Relaxed surfaces of MnIrSi2Ca2 (P-4m2)

Miller indices refer to the conventional cell with roughly a = 4.0 Å, c = 7.4 Å. A slab's termination, or an adsorbate's site, needn't be the most stable one. Unless it was free, the lattice is the bulk crystal's, which may come from another functional.

A (001) slab (4 Ca, 2 Ir, 2 Mn and 4 Si atoms, net moment 5.5 μB), relaxed in r2SCAN:
12
Lattice="4.0097 0 0 0 4.0097 0 0 0 27.2696" pbc="T T F"
Ca 2.005 0 7.493
Si 0 2.005 8.546
Mn 0 0 9.951
Ir 2.005 2.005 9.95
Si 2.005 0 11.365
Ca 0 2.005 12.391
Ca 2.005 0 14.879
Si 0 2.005 15.905
Mn 0 0 17.318
Ir 2.005 2.005 17.319
Si 2.005 0 18.724
Ca 0 2.005 19.777

A (100) slab (6 Ca, 3 Ir, 3 Mn and 6 Si atoms, net moment 10.7 μB), relaxed in r2SCAN with the first 6 atoms held:
18
Lattice="4.0097 0 0 0 7.3775 0 0 0 25.0442" pbc="T T F"
Mn 0 0 11.52
Ca 2.005 2.436 11.52
Si 2.005 5.967 11.52
Ir 2.005 0 13.525
Si 0 1.41 13.525
Ca 0 4.941 13.525
Ca 2.005 2.437 7.435
Si 2.005 5.835 7.613
Mn 0 7.179 7.577
Si 0 1.413 9.424
Ca 0 4.843 9.546
Ir 2.005 7.377 9.554
Si 2.005 5.893 15.534
Mn 0 7.358 15.474
Ca 2.005 2.478 15.707
Ir 2.005 0.081 17.359
Si 0 1.12 17.844
Ca 0 5.386 17.894

A (111) slab (8 Ca, 4 Ir, 4 Mn and 8 Si atoms, net moment 11.8 μB), relaxed in r2SCAN:
24
Lattice="5.6705 0 0 2.8353 7.9036 0 0 0 24.5943" pbc="T T F"
Si 4.3 0.918 7.6
Ca 1.432 1.762 7.675
Mn 5.655 7.037 8.398
Ca 4.22 4.219 8.616
Ir 2.78 7.107 8.582
Si 7.079 5.157 9.077
Si 4.285 7.804 10.275
Ca 4.271 0.844 10.606
Mn 2.833 5.892 10.99
Ir 5.665 5.884 10.981
Ca 1.431 3.097 11.325
Si 4.246 4.045 11.756
Si 7.081 6.676 12.839
Ca 4.267 7.625 13.269
Ir 2.83 4.837 13.614
Mn 5.668 4.83 13.604
Ca 4.271 1.974 13.989
Si 1.45 2.918 14.32
Si 4.244 5.564 15.517
Ir 5.616 3.615 16.012
Ca 7.055 6.502 15.978
Mn 2.819 3.685 16.197
Ca 1.432 1.056 16.919
Si 4.3 1.9 16.994

A (103) slab (10 Ca, 5 Ir, 5 Mn and 10 Si atoms, net moment 15.3 μB), relaxed in r2SCAN with the first 12 atoms held:
30
Lattice="4.0097 0 0 0 14.1112 0 0 0 26.8581" pbc="T T F"
Si 2.005 10.395 11.703
Ca 0 8.15 11.877
Ir 2.005 12.841 11.857
Ca 2.005 1.713 12.885
Mn 0 11.132 12.905
Si 0 13.579 13.059
Si 2.005 6.977 13.799
Ca 0 4.732 13.973
Ir 2.005 9.423 13.953
Mn 0 7.714 15.001
Ca 2.005 12.406 14.982
Si 0 10.161 15.155
Ca 0 0.787 7.646
Si 2.005 3.024 7.592
Mn 0 3.606 8.665
Si 2.005 13.756 9.61
Ca 0 11.509 9.771
Ir 2.005 2.055 9.852
Ca 2.005 5.121 10.478
Mn 0 0.41 10.813
Si 0 2.916 10.98
Si 2.005 3.588 15.807
Ir 2.005 6.06 16.039
Ca 0 1.274 16.583
Mn 0 4.387 17.016
Ca 2.005 9.038 17.106
Si 0 6.791 17.28
Ir 2.005 2.832 18.073
Si 0 2.941 19.192
Ca 2.005 5.437 19.188

A (101) slab (6 Ca, 3 Ir, 3 Mn and 6 Si atoms, net moment 9.5 μB), relaxed in r2SCAN with the first 8 atoms held:
18
Lattice="4.0097 0 0 0 8.3967 0 0 0 24.9907" pbc="T T F"
Mn 0 4.567 10.435
Ca 0 1.47 11.033
Ca 2.005 6.708 11.598
Ir 2.005 3.61 12.196
Si 0 4.849 12.87
Si 2.005 1.413 13.284
Mn 0 2.653 13.958
Ca 0 7.952 14.556
Ca 0 4.11 7.425
Ca 2.005 0.355 7.963
Ir 2.005 5.614 8.938
Si 0 6.848 9.067
Si 2.005 3.303 9.725
Ca 2.005 4.786 15.36
Ir 2.005 1.611 15.692
Si 0 2.681 16.378
Si 2.005 7.723 16.698
Mn 0 0.469 17.372

A (201) slab (12 Ca, 6 Ir, 6 Mn and 12 Si atoms, net moment 19.5 μB), relaxed in r2SCAN with the first 14 atoms held:
36
Lattice="4.0097 0 0 0 15.2902 0 0 0 26.3591" pbc="T T F"
Si 0 7.955 11.11
Ca 2.005 1.299 11.379
Ca 0 11.362 12.036
Si 2.005 4.707 12.305
Mn 0 6.068 12.675
Ir 2.005 13.713 12.675
Si 0 15.074 13.045
Ca 2.005 8.419 13.314
Ca 0 3.191 13.971
Si 2.005 11.826 14.24
Ir 2.005 5.542 14.61
Mn 0 13.187 14.61
Si 0 6.903 14.98
Ca 2.005 0.248 15.249
Ca 2.005 2.489 7.504
Ca 0 13.076 7.965
Si 2.005 5.581 8.514
Si 0 0.833 8.839
Mn 0 6.866 8.891
Ir 2.005 14.9 9.062
Ca 2.005 9.453 9.337
Ca 0 4.116 10.114
Si 2.005 12.844 10.351
Ir 2.005 6.583 10.785
Mn 0 14.246 10.773
Ca 0 10.156 15.808
Si 2.005 3.523 16.075
Mn 0 4.97 16.47
Ir 2.005 12.651 16.506
Si 0 13.993 16.949
Ca 2.005 7.284 17.529
Si 2.005 10.607 17.914
Ca 0 2.188 18.138
Mn 0 11.908 18.243
Ir 2.005 4.38 18.274
Si 0 5.152 19.061

A (223) slab (18 Ca, 9 Ir, 9 Mn and 18 Si atoms, net moment 26.5 μB), relaxed in r2SCAN:
54
Lattice="5.6705 0 0 2.8353 17.0311 0 0 0 25.8929" pbc="T T F"
Si 4.276 0.854 7.692
Ca 1.418 1.671 7.778
Ca 4.188 13.355 8.035
Mn 5.625 16.042 8.21
Ir 2.801 16.078 8.404
Si 1.481 8.353 8.748
Si 7.058 14.169 8.687
Ca 4.291 9.167 8.944
Ca 4.22 3.726 9.14
Mn 5.671 6.49 9.3
Ir 2.792 6.524 9.491
Si 1.409 4.539 9.722
Si 4.282 16.32 10.226
Ca 7.089 11.484 10.266
Ca 4.265 0.126 10.694
Mn 2.839 14.327 10.654
Ir 5.649 14.336 10.652
Si 4.244 12.346 10.942
Si 4.301 6.962 11.266
Ca 1.433 2.192 11.67
Mn 2.84 4.98 11.72
Ir 5.672 4.971 11.713
Ca 1.449 7.843 11.715
Si 4.25 3.049 12.238
Si 7.094 14.762 12.601
Ca 4.271 9.933 12.747
Ir 2.843 12.783 12.947
Mn 5.654 12.783 12.947
Ca 4.272 15.633 13.147
Si 7.094 10.804 13.292
Si 1.415 5.486 13.655
Ca 4.285 0.692 14.178
Ir 2.836 3.565 14.18
Mn 5.675 3.555 14.173
Ca 4.268 6.343 14.223
Si 1.465 1.573 14.627
Si 4.244 13.221 14.951
Ca 1.43 8.409 15.199
Mn 2.839 11.239 15.239
Ir 5.649 11.23 15.241
Ca 7.089 14.082 15.627
Si 4.282 9.246 15.667
Si 4.245 3.996 16.17
Ir 5.627 2.011 16.402
Mn 2.836 2.045 16.593
Ca 1.384 4.809 16.753
Ca 4.291 16.4 16.949
Si 4.316 0.182 17.145
Si 7.058 11.397 17.206
Ir 2.801 9.489 17.489
Mn 5.625 9.524 17.683
Ca 4.188 12.211 17.858
Ca 4.253 6.865 18.115
Si 1.44 7.681 18.201

A (102) slab (8 Ca, 4 Ir, 4 Mn and 8 Si atoms, net moment 12.6 μB), relaxed in r2SCAN with the first 8 atoms held:
24
Lattice="4.0097 0 0 0 10.8967 0 0 0 26.5975" pbc="T T F"
Mn 0 2.044 11.263
Ir 2.005 0.569 12.62
Si 2.005 9.035 12.939
Ca 2.005 3.693 13.056
Ca 0 6.865 13.542
Si 0 1.523 13.658
Mn 0 9.99 13.977
Ir 2.005 8.514 15.335
Si 2.005 4.024 7.607
Ca 0 1.825 8.098
Mn 0 4.78 8.555
Ir 2.005 3.497 10.012
Ca 2.005 6.613 10.054
Si 2.005 1.096 10.252
Ca 0 9.835 10.8
Si 0 4.54 10.962
Si 2.005 6.043 15.555
Ca 2.005 0.685 15.804
Si 0 9.441 16.387
Mn 0 7.041 16.601
Ca 0 3.916 16.74
Ir 2.005 5.716 17.924
Ca 2.005 8.49 18.535
Si 0 6.038 19.003

A (302) slab (18 Ca, 9 Ir, 9 Mn and 18 Si atoms, net moment 30.3 μB), relaxed in r2SCAN with the first 24 atoms held:
54
Lattice="4.0097 0 0 0 23.5406 0 0 0 27.9188" pbc="T T F"
Ca 0 10.899 11.559
Si 0 22.818 11.612
Mn 0 5.57 11.76
Ir 2.005 13.19 12.389
Si 2.005 19.483 12.536
Ca 2.005 7.861 12.59
Ca 0 2.597 12.815
Si 0 14.516 12.869
Mn 0 20.809 13.017
Ir 2.005 4.887 13.645
Si 2.005 11.18 13.793
Ca 2.005 23.099 13.847
Si 0 6.213 14.126
Ca 0 17.835 14.072
Mn 0 12.507 14.274
Ir 2.005 20.126 14.902
Si 2.005 2.878 15.05
Ca 2.005 14.797 15.103
Ca 0 9.533 15.329
Si 0 21.452 15.382
Mn 0 4.204 15.53
Ir 2.005 11.824 16.158
Si 2.005 18.117 16.306
Ca 2.005 6.495 16.36
Si 2.005 6.002 7.57
Mn 0 7.054 8.105
Ca 2.005 9.358 8.722
Si 2.005 21.049 8.804
Ca 0 4.126 8.875
Mn 0 22.103 9.331
Ca 2.005 0.848 9.91
Ir 2.005 6.358 9.997
Si 2.005 12.468 10.02
Ca 0 19.227 10.167
Si 0 7.737 10.38
Mn 0 13.68 10.532
Si 2.005 4.268 11.243
Ca 2.005 16.055 11.182
Ir 2.005 21.5 11.217
Si 0 13.124 16.718
Mn 0 19.453 16.749
Ca 0 1.588 17.138
Ir 2.005 3.793 17.309
Si 2.005 9.624 17.425
Ca 2.005 21.595 17.843
Mn 0 10.997 17.95
Si 0 4.656 18.101
Ca 0 16.633 18.219
Ir 2.005 18.826 18.552
Ca 2.005 13.056 19.158
Ca 0 8.065 19.371
Si 0 19.541 19.385
Ir 2.005 10.206 19.714
Si 0 10.898 20.571

A (301) slab (16 Ca, 8 Ir, 8 Mn and 16 Si atoms, net moment 27.7 μB), relaxed in r2SCAN with the first 18 atoms held:
48
Lattice="4.0097 0 0 0 22.4928 0 0 0 25.3865" pbc="T T F"
Ca 2.005 1.682 10.826
Ir 2.005 14.161 11.049
Si 0 15.549 11.301
Si 2.005 5.157 11.455
Mn 0 6.545 11.707
Ca 0 19.024 11.93
Ca 2.005 8.942 12.141
Ir 2.005 21.421 12.364
Si 0 0.316 12.616
Si 2.005 12.416 12.771
Mn 0 13.804 13.022
Ca 0 3.79 13.245
Ca 2.005 16.201 13.456
Ir 2.005 6.187 13.68
Si 0 7.575 13.931
Si 2.005 19.675 14.086
Mn 0 21.063 14.337
Ca 0 11.05 14.56
Si 2.005 6.198 7.514
Ca 0 20.416 7.711
Mn 0 7.319 7.858
Ca 2.005 9.712 8.072
Si 0 0.943 8.421
Ir 2.005 22.306 8.665
Si 2.005 13.019 8.858
Ca 0 4.503 9.066
Mn 0 14.308 9.156
Ca 2.005 16.888 9.394
Ir 2.005 6.969 9.838
Si 0 8.406 9.966
Si 2.005 20.371 10.121
Mn 0 21.765 10.461
Ca 0 11.668 10.616
Ca 2.005 0.989 14.894
Ir 2.005 13.422 14.961
Si 2.005 4.306 15.332
Si 0 14.751 15.337
Mn 0 5.783 15.584
Ir 2.005 20.909 16.17
Ca 2.005 8.195 16.431
Ca 0 18.707 16.355
Si 2.005 11.611 16.677
Si 0 21.862 16.83
Mn 0 12.885 16.894
Ir 2.005 5.377 17.443
Ca 0 3.231 17.548
Ca 2.005 15.094 17.574
Si 0 6.247 18.135

A (113) slab (12 Ca, 6 Ir, 6 Mn and 12 Si atoms, net moment 17.6 μB), relaxed in r2SCAN:
36
Lattice="5.6705 0 0 2.8353 11.2595 0 0 0 26.1315" pbc="T T F"
Ca 4.199 2.425 7.679
Si 1.394 3.046 8.444
Mn 5.644 4.976 8.598
Si 7.14 6.885 8.638
Ir 2.813 4.947 8.781
Ca 4.283 7.592 9.047
Ca 1.41 0.215 9.387
Si 4.239 0.829 10.26
Mn 2.825 2.776 10.447
Ir 5.673 2.772 10.452
Si 4.293 4.78 10.626
Ca 7.087 9.195 10.987
Ca 1.442 5.428 11.315
Si 4.253 9.836 11.892
Ir 2.826 0.569 12.231
Mn 5.671 0.558 12.227
Si 1.422 2.559 12.439
Ca 4.268 7.02 12.937
Ca 4.268 3.199 13.195
Si 7.092 7.659 13.693
Ir 2.827 9.649 13.9
Mn 5.671 9.66 13.905
Si 4.253 0.382 14.239
Ca 1.443 4.79 14.816
Ca 1.416 1.023 15.145
Si 4.293 5.438 15.505
Mn 2.825 7.442 15.685
Ir 5.674 7.446 15.679
Si 4.239 9.389 15.872
Ca 7.08 10.003 16.745
Ca 4.283 2.626 17.084
Ir 2.813 5.271 17.351
Si 1.47 3.333 17.494
Mn 5.644 5.242 17.534
Si 7.064 7.172 17.687
Ca 4.199 7.793 18.452
